Relaxed point defects in GeSSe (P21/c)

Each is one defect in a periodic cell, named by the atoms that it adds and removes. Nearby atoms may have rearranged, and its site needn't be the most stable one. Unless it was free, the lattice is the bulk crystal's, which may come from another functional.

Ge in place of one S atom (Ge33S31Se32, charge -1, atomic moments summing to 0.7 μB), loosely relaxed in r2SCAN+rVV10:
96
Lattice="6.931 0 11.7737 7.1705 0 -11.7226 0 16.3042 0" pbc="T T T"
Se 7.754 13.441 -10.692
Ge 6.157 8.078 -9.625
Ge 5.985 13.794 -9.159
Ge 8.434 5.719 -8.712
S 6.101 15.82 -8.217
Ge 8.318 16.139 -8.237
S 5.926 12.276 -7.555
Se 5.406 8.679 -7.366
S 9.344 14.366 -7.301
Se 6.655 5.376 -7.105
Se 8.838 1.768 -6.994
Se 7.633 10.915 -4.794
Se 4.027 10.762 -4.701
Se 11.098 10.982 -4.742
Se 5.618 14.43 -4.738
S 5.044 1.82 -4.462
Se 9.057 7.623 -4.483
S 8.393 3.981 -4.202
Ge 6.094 0.083 -3.495
S 8.304 0.465 -3.487
S 4.68 5.22 -3.406
S 11.744 5.332 -3.318
Ge 5.865 10.571 -3.262
Ge 9.526 5.663 -3.237
Ge 2.318 11.359 -3.165
Ge 9.326 11.35 -3.212
Ge 2.478 5.537 -2.794
Ge 4.821 3.14 -2.681
Ge 11.837 3.234 -2.573
Ge 4.741 13.785 -2.627
Ge 11.575 13.886 -2.608
Ge 8.311 2.498 -2.549
S 2.521 13.491 -2.534
S 9.376 13.45 -2.46
Ge 8.196 8.252 -2.358
S 5.977 8.564 -2.293
S 5.83 12.089 -1.641
S 12.784 12.274 -1.64
S 9.243 10.018 -1.436
Se 5.226 15.738 -1.378
Se 12.049 15.85 -1.372
S 2.04 10.216 -1.274
Se 3.048 2.594 -1.195
Se 6.5 2.762 -1.058
Se 8.704 6.318 -1.107
Se 10.074 2.83 -1.037
Se 1.062 6.597 -0.487
Se 12.229 10.047 1.02
Se 4.061 13.479 1.117
Se 5.408 9.943 1.164
Se 7.647 13.423 1.15
Se 11.057 13.624 1.189
Se 2.054 0.418 1.37
Se 8.981 0.547 1.438
S 11.756 6.344 1.402
S 4.862 6.246 1.475
S 1.269 3.97 1.573
S 8.265 4.174 1.712
Ge 1.489 7.888 1.687
S 8.124 7.684 2.373
Ge 5.913 7.998 2.415
S 4.686 2.826 2.468
S 11.641 2.917 2.54
Ge 2.478 2.418 2.587
Ge 2.276 13.067 2.626
Ge 5.842 13.776 2.624
Ge 9.448 2.525 2.671
Ge 9.355 13.105 2.755
Ge 11.776 5.067 3.206
Ge 11.686 10.606 3.234
Ge 4.743 4.91 3.268
Ge 4.587 10.602 3.289
Ge 8.242 5.671 3.356
S 2.373 10.97 3.39
S 9.48 11.031 3.541
Ge 8.113 16.203 3.55
S 5.896 15.808 3.557
S 5.713 12.283 4.265
Se 5.024 8.633 4.533
S 9.166 14.46 4.511
Se 2.911 5.255 4.701
Se 8.593 1.855 4.791
Se 10.057 5.457 4.821
Se 6.44 5.333 4.851
Se 7.542 11.027 7.012
Se 5.186 14.547 6.971
S 4.702 1.943 7.336
S 8.148 4.097 7.67
Se 8.925 7.577 7.771
Ge 5.748 0.166 8.224
S 7.967 0.456 8.15
Ge 5.721 10.738 8.484
Ge 8.116 2.461 9.137
S 5.711 8.747 9.475
Ge 7.916 8.374 9.732
Se 6.366 2.765 10.711

Ge in place of one Se atom (Ge33S32Se31, charge -2), relaxed in r2SCAN+rVV10:
96
Lattice="6.931 0 11.7737 7.1705 0 -11.7226 0 16.3042 0" pbc="T T T"
Se 7.719 13.468 -10.571
S 8.105 7.683 -9.653
Ge 5.919 7.985 -9.48
Ge 5.965 13.842 -9.03
Ge 8.386 5.7 -8.559
S 5.966 15.736 -7.974
Ge 8.246 0.026 -7.495
S 5.887 12.188 -7.517
Se 5.134 8.602 -7.315
Se 6.519 5.432 -7.052
S 9.292 14.214 -7.117
Se 9.549 3.004 -6.815
Se 7.696 11.021 -4.795
Se 4.101 10.898 -4.74
Se 11.16 10.893 -4.741
Se 5.414 14.473 -4.743
Se 9.064 7.59 -4.486
S 4.867 1.88 -4.391
S 8.163 4.069 -4.079
Ge 5.928 0.113 -3.492
S 8.14 0.487 -3.528
S 11.666 5.211 -3.365
S 4.637 5.262 -3.335
Ge 2.428 5.633 -3.251
Ge 5.922 10.663 -3.274
Ge 9.471 5.65 -3.191
Ge 2.351 11.315 -3.201
Ge 9.409 11.361 -3.215
Ge 11.781 3.114 -2.625
Ge 4.723 3.167 -2.577
Ge 4.645 13.809 -2.594
Ge 11.749 13.785 -2.558
Ge 8.185 2.483 -2.523
S 9.534 13.45 -2.45
Ge 8.215 8.294 -2.369
S 2.439 13.404 -2.436
S 5.997 8.644 -2.324
S 12.884 12.102 -1.604
S 5.821 12.153 -1.632
S 2.198 9.983 -1.428
S 9.276 10.046 -1.431
Se 5.089 15.777 -1.354
Se 12.224 15.74 -1.311
Se 2.95 2.704 -1.086
Se 10.033 2.687 -1.087
Se 1.581 6.281 -1.128
Se 8.716 6.39 -1.061
Se 6.424 2.78 -0.985
Se 5.58 10.028 1.134
Se 12.276 9.958 1.108
Se 7.613 13.497 1.12
Se 11.105 13.521 1.207
Se 3.996 13.593 1.174
S 5.038 6.345 1.293
Se 8.973 0.489 1.4
S 11.722 6.242 1.422
S 1.104 4.101 1.591
S 8.366 4.15 1.618
Se 1.86 0.494 1.887
S 4.647 3.016 2.007
Ge 6.031 8.033 2.325
S 8.246 7.679 2.399
S 11.685 2.806 2.511
Ge 9.474 2.473 2.609
Ge 2.499 2.612 2.596
Ge 5.813 13.811 2.624
Ge 2.252 13.106 2.746
Ge 9.324 13.119 2.698
Ge 4.653 4.997 3.074
Ge 11.761 4.928 3.221
Ge 4.619 10.607 3.226
S 2.418 10.909 3.248
Ge 8.229 5.62 3.29
Ge 11.591 10.603 3.28
S 9.389 11.032 3.478
Ge 8.112 16.184 3.53
S 5.899 15.835 3.582
S 5.75 12.277 4.235
Se 5.066 8.606 4.434
S 9.16 14.437 4.482
Se 8.621 1.845 4.738
Se 6.413 5.268 4.688
Se 10.011 5.299 4.772
Ge 2.973 5.4 4.859
Se 7.586 10.966 6.969
Se 5.394 14.427 7.031
S 4.755 1.781 7.324
Se 8.941 7.605 7.274
S 8.196 3.983 7.537
S 8.073 0.462 8.185
Ge 5.871 0.077 8.271
Ge 5.79 10.622 8.465
Ge 8.121 2.474 9.164
Ge 8.071 8.238 9.396
S 5.853 8.595 9.403
Se 6.325 2.781 10.676

Ge in place of one Se atom (Ge33S32Se31, charge -1, atomic moments summing to 0.6 μB), loosely relaxed in r2SCAN+rVV10:
96
Lattice="6.931 0 11.7737 7.1705 0 -11.7226 0 16.3042 0" pbc="T T T"
Se 7.762 13.502 -10.554
S 8.218 7.627 -9.452
Ge 6.029 8.007 -9.375
Ge 5.997 13.871 -9.029
Ge 8.366 5.587 -8.456
Ge 8.273 0.073 -7.995
S 6.027 15.86 -8.039
S 5.918 12.295 -7.456
Se 5.202 8.652 -7.231
S 9.363 14.514 -7.185
Se 9.391 2.499 -7.013
Se 6.464 5.34 -7.01
Se 7.709 10.994 -4.754
Se 4.106 10.897 -4.706
Se 11.169 10.892 -4.696
Se 5.414 14.448 -4.721
Se 9.051 7.584 -4.501
S 4.849 1.85 -4.442
S 8.256 4.01 -4.177
S 8.136 0.471 -3.606
Ge 5.923 0.108 -3.509
S 4.62 5.269 -3.416
S 11.69 5.236 -3.332
Ge 2.411 5.644 -3.281
Ge 9.484 5.633 -3.234
Ge 5.925 10.656 -3.243
Ge 2.358 11.315 -3.161
Ge 9.418 11.337 -3.168
Ge 4.73 3.177 -2.659
Ge 8.207 2.463 -2.59
Ge 11.787 3.13 -2.62
Ge 4.656 13.806 -2.565
Ge 11.737 13.792 -2.531
Ge 8.209 8.26 -2.372
S 2.455 13.405 -2.39
S 9.526 13.426 -2.397
S 5.998 8.633 -2.298
S 12.879 12.122 -1.563
S 5.842 12.156 -1.606
S 2.222 9.968 -1.403
S 9.305 9.978 -1.415
Se 5.115 15.792 -1.356
Se 12.202 15.767 -1.308
Se 2.963 2.734 -1.15
Se 10.018 2.685 -1.112
Se 6.437 2.798 -1.073
Se 1.607 6.276 -1.138
Se 8.676 6.319 -1.111
Se 5.429 10.039 1.193
Se 12.46 9.99 1.189
Se 7.648 13.473 1.163
Se 4.061 13.582 1.201
Se 11.137 13.586 1.228
Se 8.943 0.512 1.396
S 4.852 6.351 1.37
Se 1.854 0.492 1.47
S 11.788 6.328 1.457
S 1.086 4.114 1.56
S 8.297 4.178 1.611
S 4.681 2.958 1.945
Ge 2.512 2.569 2.371
S 8.114 7.703 2.362
Ge 5.895 8.032 2.368
S 11.625 2.862 2.451
Ge 9.421 2.508 2.595
Ge 9.372 13.127 2.735
Ge 5.865 13.796 2.683
Ge 2.307 13.203 2.76
Ge 4.606 4.905 3.095
Ge 11.713 4.964 3.214
Ge 8.157 5.656 3.273
Ge 4.58 10.636 3.322
Ge 11.692 10.641 3.332
S 9.481 11.035 3.492
S 2.389 11.074 3.47
Ge 8.135 16.2 3.544
S 5.928 15.818 3.64
S 5.784 12.273 4.3
Se 4.986 8.608 4.503
S 9.226 14.473 4.497
Se 8.625 1.869 4.743
Se 6.352 5.253 4.689
Se 9.956 5.378 4.745
Ge 2.911 4.969 4.937
Se 7.587 10.97 7.018
Se 5.368 14.425 7.05
S 4.754 1.801 7.325
Se 8.909 7.629 7.271
S 8.16 4.002 7.514
S 8.06 0.465 8.179
Ge 5.854 0.084 8.27
Ge 5.794 10.628 8.518
Ge 8.105 2.487 9.135
Ge 8.072 8.24 9.411
S 5.858 8.607 9.464
Se 6.329 2.778 10.674
